Relaxed structures from a DFT study of Hf(OEt)4 adsorbed on bare Ru(0001)

They can include metastable forms and reference structures, such as a clean host or a free molecule. Learned potentials proposed many of the starting structures, and made any amorphous part.

A slab (C8H20HfO4Ru100), relaxed in r2SCAN+rVV10 with the first 50 atoms held:
133
Lattice="13.485 0 0 -6.7425 11.6784 0 0 0 30" pbc="T T F"
Ru 0 1.557 5
Ru 2.697 1.557 5
Ru 5.394 1.557 5
Ru 8.091 1.557 5
Ru 10.788 1.557 5
Ru -1.349 3.893 5
Ru 1.349 3.893 5
Ru 4.045 3.893 5
Ru 6.742 3.893 5
Ru 9.44 3.893 5
Ru -2.697 6.229 5
Ru 0 6.229 5
Ru 2.697 6.229 5
Ru 5.394 6.229 5
Ru 8.091 6.229 5
Ru -4.045 8.564 5
Ru -1.349 8.564 5
Ru 1.349 8.564 5
Ru 4.045 8.564 5
Ru 6.742 8.564 5
Ru -5.394 10.9 5
Ru -2.697 10.9 5
Ru 0 10.9 5
Ru 2.697 10.9 5
Ru 5.394 10.9 5
Ru 1.349 0.779 7.126
Ru 4.045 0.779 7.126
Ru 6.742 0.779 7.126
Ru 9.44 0.779 7.126
Ru 12.136 0.779 7.126
Ru 0 3.114 7.126
Ru 2.697 3.114 7.126
Ru 5.394 3.114 7.126
Ru 8.091 3.114 7.126
Ru 10.788 3.114 7.126
Ru -1.349 5.45 7.126
Ru 1.349 5.45 7.126
Ru 4.045 5.45 7.126
Ru 6.742 5.45 7.126
Ru 9.44 5.45 7.126
Ru -2.697 7.786 7.126
Ru 0 7.786 7.126
Ru 2.697 7.786 7.126
Ru 5.394 7.786 7.126
Ru 8.091 7.786 7.126
Ru -4.045 10.121 7.126
Ru -1.349 10.121 7.126
Ru 1.349 10.121 7.126
Ru 4.045 10.121 7.126
Ru 6.742 10.121 7.126
Ru -0.007 1.547 9.236
Ru 1.361 3.905 9.198
Ru 4.052 3.895 9.249
Ru 9.428 3.901 9.237
Ru 2.7 1.556 9.254
Ru 5.391 1.557 9.251
Ru 8.091 1.553 9.252
Ru 10.793 1.55 9.264
Ru -1.359 3.895 9.254
Ru 6.733 3.892 9.252
Ru -2.691 6.224 9.271
Ru -0.006 6.223 9.265
Ru 2.704 6.238 9.254
Ru 5.395 6.23 9.251
Ru 8.089 6.233 9.256
Ru -4.044 8.564 9.259
Ru -1.351 8.564 9.254
Ru 1.344 8.561 9.259
Ru 4.043 8.566 9.259
Ru 6.742 8.57 9.259
Ru -5.394 10.895 9.251
Ru -2.696 10.899 9.253
Ru -0.005 10.897 9.253
Ru 2.693 10.901 9.258
Ru 5.392 10.901 9.26
Ru 0.086 3.109 11.24
Ru 1.377 0.788 11.296
Ru 4.045 0.776 11.308
Ru 6.742 0.772 11.306
Ru 9.406 0.757 11.294
Ru 2.702 3.116 11.302
Ru 5.385 3.113 11.308
Ru 8.04 3.115 11.285
Ru 10.697 3.107 11.323
Ru 1.378 5.444 11.289
Ru 4.046 5.45 11.305
Ru 6.734 5.457 11.301
Ru 9.401 5.474 11.296
Ru -2.712 7.804 11.312
Ru 0.016 7.797 11.305
Ru 2.698 7.787 11.308
Ru 5.397 7.78 11.306
Ru 8.084 7.794 11.308
Ru -4.042 10.118 11.311
Ru -1.347 10.124 11.31
Ru 1.335 10.113 11.309
Ru 4.033 10.102 11.307
Ru 6.757 10.106 11.303
Ru 12.169 0.78 11.381
Ru -1.331 5.447 11.391
O 10.51 3.07 13.449
O 12.359 1.007 13.495
O -1.206 5.189 13.525
Hf -0.923 3.095 13.645
H 4.057 10.461 13.722
H 8.517 3.426 13.782
H 9.55 4.876 13.76
H -2.498 7.549 13.783
H -0.077 6.878 13.871
H 6.513 10.88 13.913
C 9.501 3.82 14.094
C -0.855 6.277 14.373
C 5.79 11.578 14.369
H 2.668 3.852 14.495
H 2.58 2.09 14.605
C 4.484 10.876 14.65
C -2.05 7.141 14.702
H 3.746 11.566 15.066
C 2.589 3.013 15.192
O 0.176 3.131 15.218
H -2.823 6.575 15.226
H 12.981 0.276 15.298
H -0.409 5.862 15.285
H -1.749 7.989 15.321
H 4.632 10.043 15.34
C 9.656 3.732 15.597
H 3.476 3.009 15.829
H 9.589 2.693 15.925
H 10.623 4.137 15.911
C 1.328 3.129 16.025
H 8.87 4.305 16.092
H 1.345 4.054 16.615
H 1.258 2.294 16.732

A slab (C8H20HfO4Ru100), relaxed in r2SCAN+rVV10 with the first 50 atoms held:
133
Lattice="13.485 0 0 -6.7425 11.6784 0 0 0 30" pbc="T T F"
Ru 0 1.557 5
Ru 2.697 1.557 5
Ru 5.394 1.557 5
Ru 8.091 1.557 5
Ru 10.788 1.557 5
Ru -1.349 3.893 5
Ru 1.349 3.893 5
Ru 4.045 3.893 5
Ru 6.742 3.893 5
Ru 9.44 3.893 5
Ru -2.697 6.229 5
Ru 0 6.229 5
Ru 2.697 6.229 5
Ru 5.394 6.229 5
Ru 8.091 6.229 5
Ru -4.045 8.564 5
Ru -1.349 8.564 5
Ru 1.349 8.564 5
Ru 4.045 8.564 5
Ru 6.742 8.564 5
Ru -5.394 10.9 5
Ru -2.697 10.9 5
Ru 0 10.9 5
Ru 2.697 10.9 5
Ru 5.394 10.9 5
Ru 1.349 0.779 7.126
Ru 4.045 0.779 7.126
Ru 6.742 0.779 7.126
Ru 9.44 0.779 7.126
Ru 12.136 0.779 7.126
Ru 0 3.114 7.126
Ru 2.697 3.114 7.126
Ru 5.394 3.114 7.126
Ru 8.091 3.114 7.126
Ru 10.788 3.114 7.126
Ru -1.349 5.45 7.126
Ru 1.349 5.45 7.126
Ru 4.045 5.45 7.126
Ru 6.742 5.45 7.126
Ru 9.44 5.45 7.126
Ru -2.697 7.786 7.126
Ru 0 7.786 7.126
Ru 2.697 7.786 7.126
Ru 5.394 7.786 7.126
Ru 8.091 7.786 7.126
Ru -4.045 10.121 7.126
Ru -1.349 10.121 7.126
Ru 1.349 10.121 7.126
Ru 4.045 10.121 7.126
Ru 6.742 10.121 7.126
Ru 5.393 1.558 9.248
Ru 1.349 3.893 9.241
Ru 4.044 3.892 9.249
Ru 6.739 3.89 9.24
Ru 4.045 8.567 9.247
Ru -2.701 10.903 9.24
Ru 2.698 10.898 9.248
Ru 5.39 10.9 9.246
Ru 0.001 1.556 9.256
Ru 2.696 1.558 9.251
Ru 8.089 1.555 9.255
Ru 10.789 1.561 9.255
Ru -1.355 3.898 9.255
Ru 9.446 3.9 9.26
Ru -2.697 6.23 9.299
Ru -0.01 6.232 9.262
Ru 2.699 6.228 9.254
Ru 5.39 6.228 9.255
Ru 8.095 6.232 9.251
Ru -4.044 8.555 9.259
Ru -1.349 8.556 9.25
Ru 1.347 8.563 9.254
Ru 6.743 8.564 9.254
Ru -5.395 10.903 9.254
Ru 0.001 10.903 9.255
Ru 1.353 0.775 11.309
Ru 4.043 0.787 11.303
Ru 6.741 0.781 11.303
Ru 9.441 0.776 11.302
Ru 12.134 0.774 11.303
Ru 0.014 3.077 11.293
Ru 2.707 3.107 11.301
Ru 5.382 3.109 11.302
Ru 8.087 3.071 11.291
Ru 10.785 3.061 11.297
Ru 4.045 5.448 11.306
Ru 1.387 5.46 11.293
Ru 6.7 5.458 11.291
Ru 0.049 7.806 11.297
Ru 2.703 7.787 11.302
Ru 5.392 7.789 11.302
Ru 8.05 7.816 11.296
Ru -4.081 10.146 11.287
Ru -1.325 10.15 11.29
Ru 1.357 10.123 11.3
Ru 4.046 10.12 11.303
Ru 6.745 10.122 11.303
Ru -1.263 5.394 11.386
Ru 9.344 5.408 11.38
Ru -2.695 7.883 11.384
O 9.032 5.309 13.534
H -1.691 10.076 13.477
H -0.025 3.408 13.63
O -1.06 5.191 13.561
H 6.969 5.294 13.61
O -2.62 8.228 13.554
H 7.813 2.932 13.827
H 1.618 5.308 13.798
Hf -2.723 6.244 13.829
H 0.037 8.316 14.011
C -1.889 9.26 14.208
C -0.223 4.287 14.275
C 7.835 5.046 14.258
C 7.78 3.606 14.695
C 1.066 4.953 14.68
C -0.592 8.76 14.795
H -2.544 9.702 14.968
H -0.78 3.922 15.145
H 7.795 5.732 15.112
H 6.848 3.406 15.229
H 1.712 4.244 15.204
H -0.029 9.587 15.232
H 8.626 3.365 15.343
H 0.876 5.813 15.327
H -0.776 8.012 15.571
O -2.779 6.215 15.75
C -2.8 6.241 17.151
H -2.055 4.237 17.421
H -0.796 5.483 17.392
H 9.671 6.008 17.497
H -2.567 7.258 17.491
C -1.808 5.254 17.732
H -1.822 5.293 18.823

The free adsorbate (C8H20HfO4), relaxed in r2SCAN+rVV10:
33
C8H20HfO4
Hf 0.307 0.245 -0.185
C -0.636 3.377 -2.456
C 0.756 2.848 -2.169
O 0.715 1.755 -1.3
H -0.591 4.232 -3.134
H -1.251 2.602 -2.916
H -1.121 3.694 -1.531
H 1.244 2.545 -3.104
H 1.374 3.637 -1.722
C 3.015 -1.036 2.376
C 2.153 0.2 2.545
O 1.276 0.361 1.468
H 3.61 -0.963 1.463
H 2.393 -1.93 2.307
H 3.694 -1.151 3.223
H 2.785 1.093 2.629
H 1.568 0.128 3.471
C -2.541 0.069 2.4
C -2.779 0.176 0.907
O -1.573 0.21 0.198
H -1.991 -0.844 2.635
H -1.956 0.92 2.754
H -3.489 0.05 2.942
H -3.352 1.083 0.678
H -3.372 -0.678 0.556
C -0.747 -3.117 -1.767
C 0.678 -2.598 -1.774
O 0.78 -1.377 -1.1
H -1.093 -3.264 -0.742
H -1.415 -2.404 -2.254
H -0.814 -4.07 -2.295
H 1.347 -3.324 -1.296
H 1.028 -2.467 -2.806

A slab (C8H20HfO4Ru100), relaxed in rev-vdW-DF2 with the first 50 atoms held:
133
Lattice="13.5565 0 0 -6.7782 11.7403 0 0 0 30.159" pbc="T T F"
Ru 0 1.565 5.027
Ru 2.711 1.565 5.027
Ru 5.423 1.565 5.027
Ru 8.134 1.565 5.027
Ru 10.845 1.565 5.027
Ru -1.356 3.914 5.027
Ru 1.356 3.914 5.027
Ru 4.066 3.914 5.027
Ru 6.778 3.914 5.027
Ru 9.49 3.914 5.027
Ru -2.711 6.262 5.027
Ru 0 6.262 5.027
Ru 2.711 6.262 5.027
Ru 5.423 6.262 5.027
Ru 8.134 6.262 5.027
Ru -4.066 8.609 5.027
Ru -1.356 8.609 5.027
Ru 1.356 8.609 5.027
Ru 4.066 8.609 5.027
Ru 6.778 8.609 5.027
Ru -5.423 10.958 5.027
Ru -2.711 10.958 5.027
Ru 0 10.958 5.027
Ru 2.711 10.958 5.027
Ru 5.423 10.958 5.027
Ru 1.356 0.783 7.164
Ru 4.066 0.783 7.164
Ru 6.778 0.783 7.164
Ru 9.49 0.783 7.164
Ru 12.2 0.783 7.164
Ru 0 3.131 7.164
Ru 2.711 3.131 7.164
Ru 5.423 3.131 7.164
Ru 8.134 3.131 7.164
Ru 10.845 3.131 7.164
Ru -1.356 5.479 7.164
Ru 1.356 5.479 7.164
Ru 4.066 5.479 7.164
Ru 6.778 5.479 7.164
Ru 9.49 5.479 7.164
Ru -2.711 7.827 7.164
Ru 0 7.827 7.164
Ru 2.711 7.827 7.164
Ru 5.423 7.827 7.164
Ru 8.134 7.827 7.164
Ru -4.066 10.175 7.164
Ru -1.356 10.175 7.164
Ru 1.356 10.175 7.164
Ru 4.066 10.175 7.164
Ru 6.778 10.175 7.164
Ru 1.368 3.926 9.248
Ru -0.008 1.555 9.285
Ru 2.713 1.565 9.3
Ru 5.42 1.566 9.299
Ru 8.133 1.561 9.299
Ru 10.849 1.56 9.316
Ru -1.368 3.916 9.305
Ru 4.073 3.916 9.297
Ru 6.768 3.913 9.299
Ru 9.478 3.923 9.288
Ru -2.704 6.257 9.318
Ru -0.007 6.257 9.314
Ru 2.717 6.27 9.302
Ru 5.423 6.264 9.298
Ru 8.132 6.265 9.303
Ru -4.066 8.61 9.305
Ru -1.358 8.61 9.301
Ru 1.35 8.606 9.306
Ru 4.064 8.613 9.305
Ru 6.776 8.616 9.305
Ru -5.423 10.953 9.298
Ru -2.711 10.957 9.301
Ru -0.006 10.956 9.301
Ru 2.708 10.96 9.304
Ru 5.42 10.96 9.309
Ru 0.083 3.127 11.302
Ru 8.083 3.132 11.347
Ru 1.385 0.792 11.357
Ru 4.065 0.781 11.368
Ru 6.778 0.777 11.367
Ru 9.454 0.759 11.356
Ru 12.234 0.782 11.447
Ru 2.716 3.134 11.361
Ru 5.412 3.13 11.368
Ru 10.752 3.125 11.391
Ru 1.386 5.473 11.351
Ru 4.066 5.479 11.366
Ru 6.772 5.486 11.362
Ru 9.451 5.509 11.354
Ru -2.727 7.845 11.37
Ru 0.011 7.839 11.366
Ru 2.713 7.83 11.368
Ru 5.424 7.823 11.366
Ru 8.129 7.835 11.368
Ru -4.064 10.172 11.371
Ru -1.355 10.177 11.371
Ru 1.344 10.168 11.37
Ru 4.052 10.157 11.366
Ru 6.791 10.161 11.364
Ru -1.339 5.478 11.457
O 10.573 3.074 13.527
O 12.452 1.013 13.565
O -1.197 5.218 13.595
Hf -0.928 3.115 13.725
H 8.549 3.327 13.822
H -0.119 6.954 13.936
H 4.048 10.586 13.892
H 9.53 4.819 13.951
H -2.579 7.526 13.952
H 6.54 10.919 13.973
C 9.513 3.736 14.204
C -0.858 6.309 14.459
C 5.853 11.649 14.454
H 2.768 3.422 14.596
C 4.537 10.987 14.802
C -2.077 7.117 14.851
H 2.435 1.712 14.967
O 0.168 3.147 15.309
H 3.84 11.702 15.265
H 13.136 0.29 15.361
C 2.552 2.713 15.411
H -0.356 5.889 15.35
H -2.809 6.504 15.398
H -1.784 7.969 15.483
H 4.699 10.144 15.491
C 9.62 3.52 15.702
H 9.581 2.447 15.942
H 3.418 2.692 16.091
H 10.563 3.935 16.095
C 1.295 3.123 16.161
H 8.787 4.023 16.215
H 1.423 4.127 16.605
H 1.093 2.422 16.991

A slab (C8H20HfO4Ru100), relaxed in vdW-DF2 with the first 50 atoms held:
133
Lattice="13.9732 0 0 -6.9866 12.1011 0 0 0 31.086" pbc="T T F"
Ru 0 1.613 5.181
Ru 2.795 1.613 5.181
Ru 5.589 1.613 5.181
Ru 8.384 1.613 5.181
Ru 11.178 1.613 5.181
Ru -1.398 4.034 5.181
Ru 1.398 4.034 5.181
Ru 4.191 4.034 5.181
Ru 6.986 4.034 5.181
Ru 9.782 4.034 5.181
Ru -2.795 6.455 5.181
Ru 0 6.455 5.181
Ru 2.795 6.455 5.181
Ru 5.589 6.455 5.181
Ru 8.384 6.455 5.181
Ru -4.191 8.874 5.181
Ru -1.398 8.874 5.181
Ru 1.398 8.874 5.181
Ru 4.191 8.874 5.181
Ru 6.986 8.874 5.181
Ru -5.589 11.295 5.181
Ru -2.795 11.295 5.181
Ru 0 11.295 5.181
Ru 2.795 11.295 5.181
Ru 5.589 11.295 5.181
Ru 1.398 0.807 7.384
Ru 4.191 0.807 7.384
Ru 6.986 0.807 7.384
Ru 9.782 0.807 7.384
Ru 12.575 0.807 7.384
Ru 0 3.227 7.384
Ru 2.795 3.227 7.384
Ru 5.589 3.227 7.384
Ru 8.384 3.227 7.384
Ru 11.178 3.227 7.384
Ru -1.398 5.647 7.384
Ru 1.398 5.647 7.384
Ru 4.191 5.647 7.384
Ru 6.986 5.647 7.384
Ru 9.782 5.647 7.384
Ru -2.795 8.068 7.384
Ru 0 8.068 7.384
Ru 2.795 8.068 7.384
Ru 5.589 8.068 7.384
Ru 8.384 8.068 7.384
Ru -4.191 10.487 7.384
Ru -1.398 10.487 7.384
Ru 1.398 10.487 7.384
Ru 4.191 10.487 7.384
Ru 6.986 10.487 7.384
Ru 1.406 4.048 9.528
Ru -0.012 1.606 9.575
Ru 2.796 1.614 9.586
Ru 5.584 1.616 9.585
Ru 8.382 1.609 9.581
Ru 11.183 1.611 9.613
Ru -1.415 4.036 9.602
Ru 4.196 4.037 9.582
Ru 6.973 4.035 9.583
Ru 9.769 4.044 9.575
Ru -2.785 6.45 9.607
Ru -0.011 6.449 9.603
Ru 2.8 6.464 9.587
Ru 5.588 6.457 9.582
Ru 8.381 6.459 9.587
Ru -4.193 8.876 9.589
Ru -1.402 8.876 9.584
Ru 1.39 8.872 9.591
Ru 4.187 8.879 9.589
Ru 6.982 8.881 9.589
Ru -5.592 11.29 9.582
Ru -2.796 11.295 9.586
Ru -0.008 11.294 9.585
Ru 2.789 11.298 9.588
Ru 5.584 11.299 9.597
Ru 1.431 0.819 11.7
Ru 4.189 0.806 11.714
Ru 6.986 0.803 11.712
Ru 9.74 0.779 11.702
Ru 0.085 3.221 11.661
Ru 2.791 3.232 11.705
Ru 5.574 3.228 11.715
Ru 8.322 3.231 11.688
Ru 1.432 5.644 11.692
Ru 4.189 5.647 11.712
Ru 6.981 5.655 11.708
Ru 9.737 5.684 11.696
Ru -2.815 8.089 11.712
Ru 0.007 8.087 11.708
Ru 2.795 8.075 11.714
Ru 5.587 8.066 11.712
Ru 8.377 8.076 11.713
Ru -4.191 10.483 11.718
Ru -1.4 10.491 11.717
Ru 1.383 10.481 11.716
Ru 4.172 10.469 11.707
Ru 6.997 10.469 11.706
Ru 12.613 0.799 11.804
Ru 11.062 3.222 11.754
Ru -1.373 5.656 11.817
O 12.873 1.077 14
O 10.923 3.171 14
O -1.178 5.345 14.037
Hf -0.973 3.21 14.167
H 8.901 3.374 14.389
H -0.165 7.116 14.451
H 6.647 11.308 14.493
H 9.848 4.863 14.578
H -2.641 7.587 14.626
H 4.134 11.127 14.55
C 9.85 3.78 14.761
C -0.839 6.418 14.962
C 6.038 12.094 14.957
H 2.785 3.127 15.107
C 4.687 11.536 15.402
C -2.086 7.149 15.461
H 2.254 1.522 15.634
H 13.582 0.391 15.813
O 0.137 3.228 15.778
H -0.29 5.97 15.798
H 11.062 0.214 15.863
C 2.482 2.535 15.975
H -2.751 6.468 15.999
H -1.796 7.958 16.138
H 4.836 10.731 16.128
C 10.007 3.477 16.253
H 9.994 2.399 16.43
H 10.945 3.884 16.643
H 3.325 2.486 16.67
C 1.266 3.165 16.662
H 9.184 3.93 16.81
H 1.5 4.183 16.995
H 0.977 2.583 17.543
